Relaxed crystal structures

Bi16Mg7InO48 (Fmmm), relaxed in r2SCANh:
{"group": "Fmmm", "cell": {"a": 13.678, "b": 13.694, "c": 19.537}, "sites": [["Bi", "8i", 0, 0, 0.1661], ["Bi", "8i", 0, 0, 0.3309], ["Bi", "16j", 0.25, 0.25, 0.1667], ["Bi", "16m", 0, 0.2476, 0.0837], ["Bi", "16n", 0.2477, 0, 0.0845], ["Mg", "4a", 0, 0, 0], ["Mg", "8c", 0, 0.25, 0.25], ["Mg", "8d", 0.25, 0, 0.25], ["Mg", "8e", 0.25, 0.25, 0], ["In", "4b", 0, 0, 0.5], ["O", "8g", 0.1521, 0, 0], ["O", "8g", 0.3452, 0, 0], ["O", "16k", 0.25, 0.1524, 0.25], ["O", "16m", 0, 0.0955, 0.0828], ["O", "16m", 0, 0.0981, 0.249], ["O", "16m", 0, 0.0979, 0.4142], ["O", "16n", 0.1527, 0, 0.1677], ["O", "16n", 0.1533, 0, 0.3334], ["O", "16o", 0.0973, 0.2518, 0], ["O", "32p", 0.0965, 0.2498, 0.1666], ["O", "32p", 0.2494, 0.1531, 0.0833]]}

Bi16Mg7PtO48 (Fmmm), relaxed in r2SCANh:
{"group": "Fmmm", "cell": {"a": 13.645, "b": 13.709, "c": 19.552}, "sites": [["Bi", "8i", 0, 0, 0.1664], ["Bi", "8i", 0, 0, 0.331], ["Bi", "16j", 0.25, 0.25, 0.1667], ["Bi", "16m", 0, 0.2471, 0.0829], ["Bi", "16n", 0.2494, 0, 0.0852], ["Mg", "4a", 0, 0, 0], ["Mg", "8c", 0, 0.25, 0.25], ["Mg", "8d", 0.25, 0, 0.25], ["Mg", "8e", 0.25, 0.25, 0], ["Pt", "4b", 0, 0, 0.5], ["O", "8g", 0.1558, 0, 0], ["O", "8g", 0.3534, 0, 0], ["O", "16k", 0.25, 0.1523, 0.25], ["O", "16m", 0, 0.0928, 0.4205], ["O", "16m", 0, 0.0952, 0.0828], ["O", "16m", 0, 0.0986, 0.2493], ["O", "16n", 0.1522, 0, 0.3326], ["O", "16n", 0.1528, 0, 0.168], ["O", "16o", 0.098, 0.2505, 0], ["O", "32p", 0.0958, 0.2464, 0.3341], ["O", "32p", 0.2494, 0.1532, 0.0835]]}

LuBi16Mg7O48 (Fmmm), relaxed in r2SCANh:
{"group": "Fmmm", "cell": {"a": 13.701, "b": 13.703, "c": 19.569}, "sites": [["Lu", "4a", 0, 0, 0], ["Bi", "8i", 0, 0, 0.1702], ["Bi", "8i", 0, 0, 0.3342], ["Bi", "16j", 0.25, 0.25, 0.1667], ["Bi", "16m", 0, 0.2475, 0.416], ["Bi", "16n", 0.2464, 0, 0.4155], ["Mg", "4b", 0, 0, 0.5], ["Mg", "8c", 0, 0.25, 0.25], ["Mg", "8d", 0.25, 0, 0.25], ["Mg", "8e", 0.25, 0.25, 0], ["O", "8g", 0.1575, 0, 0], ["O", "8g", 0.3492, 0, 0], ["O", "16k", 0.25, 0.1524, 0.25], ["O", "16m", 0, 0.0955, 0.4174], ["O", "16m", 0, 0.0982, 0.2516], ["O", "16m", 0, 0.0987, 0.0877], ["O", "16n", 0.1524, 0, 0.3322], ["O", "16n", 0.1535, 0, 0.1663], ["O", "16o", 0.097, 0.2466, 0], ["O", "32p", 0.0966, 0.2491, 0.3333], ["O", "32p", 0.249, 0.1531, 0.4166]]}

PbBi16Mg7O48 (Fmmm), relaxed in r2SCANh:
{"group": "Fmmm", "cell": {"a": 13.7, "b": 13.747, "c": 19.618}, "sites": [["Pb", "4a", 0, 0, 0], ["Bi", "8i", 0, 0, 0.171], ["Bi", "8i", 0, 0, 0.334], ["Bi", "16j", 0.25, 0.25, 0.1669], ["Bi", "16m", 0, 0.2459, 0.4161], ["Bi", "16n", 0.2459, 0, 0.4147], ["Mg", "4b", 0, 0, 0.5], ["Mg", "8c", 0, 0.25, 0.25], ["Mg", "8d", 0.25, 0, 0.25], ["Mg", "8e", 0.25, 0.25, 0], ["O", "8g", 0.1555, 0, 0], ["O", "8g", 0.3479, 0, 0], ["O", "16k", 0.25, 0.1524, 0.25], ["O", "16m", 0, 0.0946, 0.4173], ["O", "16m", 0, 0.0985, 0.2521], ["O", "16m", 0, 0.0985, 0.0865], ["O", "16n", 0.1519, 0, 0.3315], ["O", "16n", 0.1533, 0, 0.1664], ["O", "16o", 0.097, 0.2477, 0], ["O", "32p", 0.0965, 0.2497, 0.1665], ["O", "32p", 0.249, 0.1531, 0.4163]]}

Bi16Mg7InO48 (Fmmm), relaxed in r2SCAN:
{"group": "Fmmm", "cell": {"a": 13.733, "b": 13.751, "c": 19.657}, "sites": [["Bi", "8i", 0, 0, 0.1662], ["Bi", "8i", 0, 0, 0.3309], ["Bi", "16j", 0.25, 0.25, 0.1667], ["Bi", "16m", 0, 0.2475, 0.0836], ["Bi", "16n", 0.2477, 0, 0.0844], ["Mg", "4a", 0, 0, 0], ["Mg", "8c", 0, 0.25, 0.25], ["Mg", "8d", 0.25, 0, 0.25], ["Mg", "8e", 0.25, 0.25, 0], ["In", "4b", 0, 0, 0.5], ["O", "8g", 0.1517, 0, 0], ["O", "8g", 0.3455, 0, 0], ["O", "16k", 0.25, 0.1519, 0.25], ["O", "16m", 0, 0.0952, 0.0824], ["O", "16m", 0, 0.0977, 0.4145], ["O", "16m", 0, 0.0986, 0.249], ["O", "16n", 0.153, 0, 0.168], ["O", "16n", 0.1537, 0, 0.333], ["O", "16o", 0.0978, 0.2518, 0], ["O", "32p", 0.0962, 0.2497, 0.1669], ["O", "32p", 0.2493, 0.1534, 0.083]]}

TlBi16Mg7O48 (Fmmm), relaxed in r2SCANh:
{"group": "Fmmm", "cell": {"a": 13.701, "b": 13.72, "c": 19.571}, "sites": [["Tl", "4a", 0, 0, 0], ["Bi", "8i", 0, 0, 0.1701], ["Bi", "8i", 0, 0, 0.3341], ["Bi", "16j", 0.25, 0.25, 0.1667], ["Bi", "16m", 0, 0.2467, 0.416], ["Bi", "16n", 0.2465, 0, 0.4152], ["Mg", "4b", 0, 0, 0.5], ["Mg", "8c", 0, 0.25, 0.25], ["Mg", "8d", 0.25, 0, 0.25], ["Mg", "8e", 0.25, 0.25, 0], ["O", "8g", 0.1581, 0, 0], ["O", "8g", 0.3488, 0, 0], ["O", "16k", 0.25, 0.1524, 0.25], ["O", "16m", 0, 0.0951, 0.4174], ["O", "16m", 0, 0.0981, 0.2516], ["O", "16m", 0, 0.0999, 0.0889], ["O", "16n", 0.1523, 0, 0.332], ["O", "16n", 0.1537, 0, 0.1666], ["O", "16o", 0.097, 0.2477, 0], ["O", "32p", 0.0966, 0.2485, 0.3333], ["O", "32p", 0.2491, 0.1531, 0.4165]]}

Bi16Mg7PdO48 (Fmmm), relaxed in r2SCANh:
{"group": "Fmmm", "cell": {"a": 13.654, "b": 13.711, "c": 19.509}, "sites": [["Bi", "8i", 0, 0, 0.1667], ["Bi", "8i", 0, 0, 0.3319], ["Bi", "16j", 0.25, 0.25, 0.1665], ["Bi", "16m", 0, 0.2473, 0.083], ["Bi", "16n", 0.2491, 0, 0.0848], ["Mg", "4a", 0, 0, 0], ["Mg", "8c", 0, 0.25, 0.25], ["Mg", "8d", 0.25, 0, 0.25], ["Mg", "8e", 0.25, 0.25, 0], ["Pd", "4b", 0, 0, 0.5], ["O", "8g", 0.1542, 0, 0], ["O", "8g", 0.3524, 0, 0], ["O", "16k", 0.25, 0.1525, 0.25], ["O", "16m", 0, 0.0933, 0.4206], ["O", "16m", 0, 0.0955, 0.083], ["O", "16m", 0, 0.0984, 0.2499], ["O", "16n", 0.152, 0, 0.3325], ["O", "16n", 0.1529, 0, 0.1681], ["O", "16o", 0.0979, 0.2501, 0], ["O", "32p", 0.0956, 0.2467, 0.3341], ["O", "32p", 0.2493, 0.1535, 0.0835]]}

Bi16Mg7ScO48 (Fmmm), relaxed in r2SCANh:
{"group": "Fmmm", "cell": {"a": 13.667, "b": 13.678, "c": 19.516}, "sites": [["Bi", "8i", 0, 0, 0.1661], ["Bi", "8i", 0, 0, 0.3314], ["Bi", "16j", 0.25, 0.25, 0.1666], ["Bi", "16m", 0, 0.2483, 0.0835], ["Bi", "16n", 0.2483, 0, 0.0842], ["Mg", "4a", 0, 0, 0], ["Mg", "8c", 0, 0.25, 0.25], ["Mg", "8d", 0.25, 0, 0.25], ["Mg", "8e", 0.25, 0.25, 0], ["Sc", "4b", 0, 0, 0.5], ["O", "8g", 0.1524, 0, 0], ["O", "8g", 0.3471, 0, 0], ["O", "16k", 0.25, 0.1523, 0.25], ["O", "16m", 0, 0.0959, 0.0828], ["O", "16m", 0, 0.0965, 0.416], ["O", "16m", 0, 0.0982, 0.2492], ["O", "16n", 0.153, 0, 0.1674], ["O", "16n", 0.153, 0, 0.3335], ["O", "16o", 0.0975, 0.2516, 0], ["O", "32p", 0.0964, 0.2495, 0.3335], ["O", "32p", 0.2496, 0.1531, 0.0832]]}

YBi16Mg7O48 (Fmmm), no spin, relaxed in r2SCANh:
{"group": "Fmmm", "cell": {"a": 13.715, "b": 13.71, "c": 19.593}, "sites": [["Y", "4a", 0, 0, 0], ["Bi", "8i", 0, 0, 0.1709], ["Bi", "8i", 0, 0, 0.3344], ["Bi", "16j", 0.25, 0.25, 0.1667], ["Bi", "16m", 0, 0.2472, 0.4158], ["Bi", "16n", 0.2457, 0, 0.4154], ["Mg", "4b", 0, 0, 0.5], ["Mg", "8c", 0, 0.25, 0.25], ["Mg", "8d", 0.25, 0, 0.25], ["Mg", "8e", 0.25, 0.25, 0], ["O", "8g", 0.1595, 0, 0], ["O", "8g", 0.3498, 0, 0], ["O", "16k", 0.25, 0.1524, 0.25], ["O", "16m", 0, 0.0954, 0.4175], ["O", "16m", 0, 0.0982, 0.252], ["O", "16m", 0, 0.0995, 0.0896], ["O", "16n", 0.1522, 0, 0.332], ["O", "16n", 0.1537, 0, 0.1663], ["O", "16o", 0.0967, 0.2456, 0], ["O", "32p", 0.0967, 0.2485, 0.3332], ["O", "32p", 0.2487, 0.1531, 0.4166]]}

TlBi16Mg7O48 (Fmmm), relaxed in PBEsol:
{"group": "Fmmm", "cell": {"a": 13.774, "b": 13.798, "c": 19.764}, "sites": [["Tl", "4a", 0, 0, 0], ["Bi", "8i", 0, 0, 0.1701], ["Bi", "8i", 0, 0, 0.3338], ["Bi", "16j", 0.25, 0.25, 0.1668], ["Bi", "16m", 0, 0.2465, 0.4162], ["Bi", "16n", 0.2465, 0, 0.4152], ["Mg", "4b", 0, 0, 0.5], ["Mg", "8c", 0, 0.25, 0.25], ["Mg", "8d", 0.25, 0, 0.25], ["Mg", "8e", 0.25, 0.25, 0], ["O", "8g", 0.1576, 0, 0], ["O", "8g", 0.3494, 0, 0], ["O", "16k", 0.25, 0.1518, 0.25], ["O", "16m", 0, 0.0943, 0.4179], ["O", "16m", 0, 0.0995, 0.0883], ["O", "16m", 0, 0.0988, 0.2515], ["O", "16n", 0.153, 0, 0.3314], ["O", "16n", 0.1544, 0, 0.1672], ["O", "16o", 0.0977, 0.2478, 0], ["O", "32p", 0.0959, 0.2484, 0.3327], ["O", "32p", 0.2491, 0.1538, 0.4171]]}
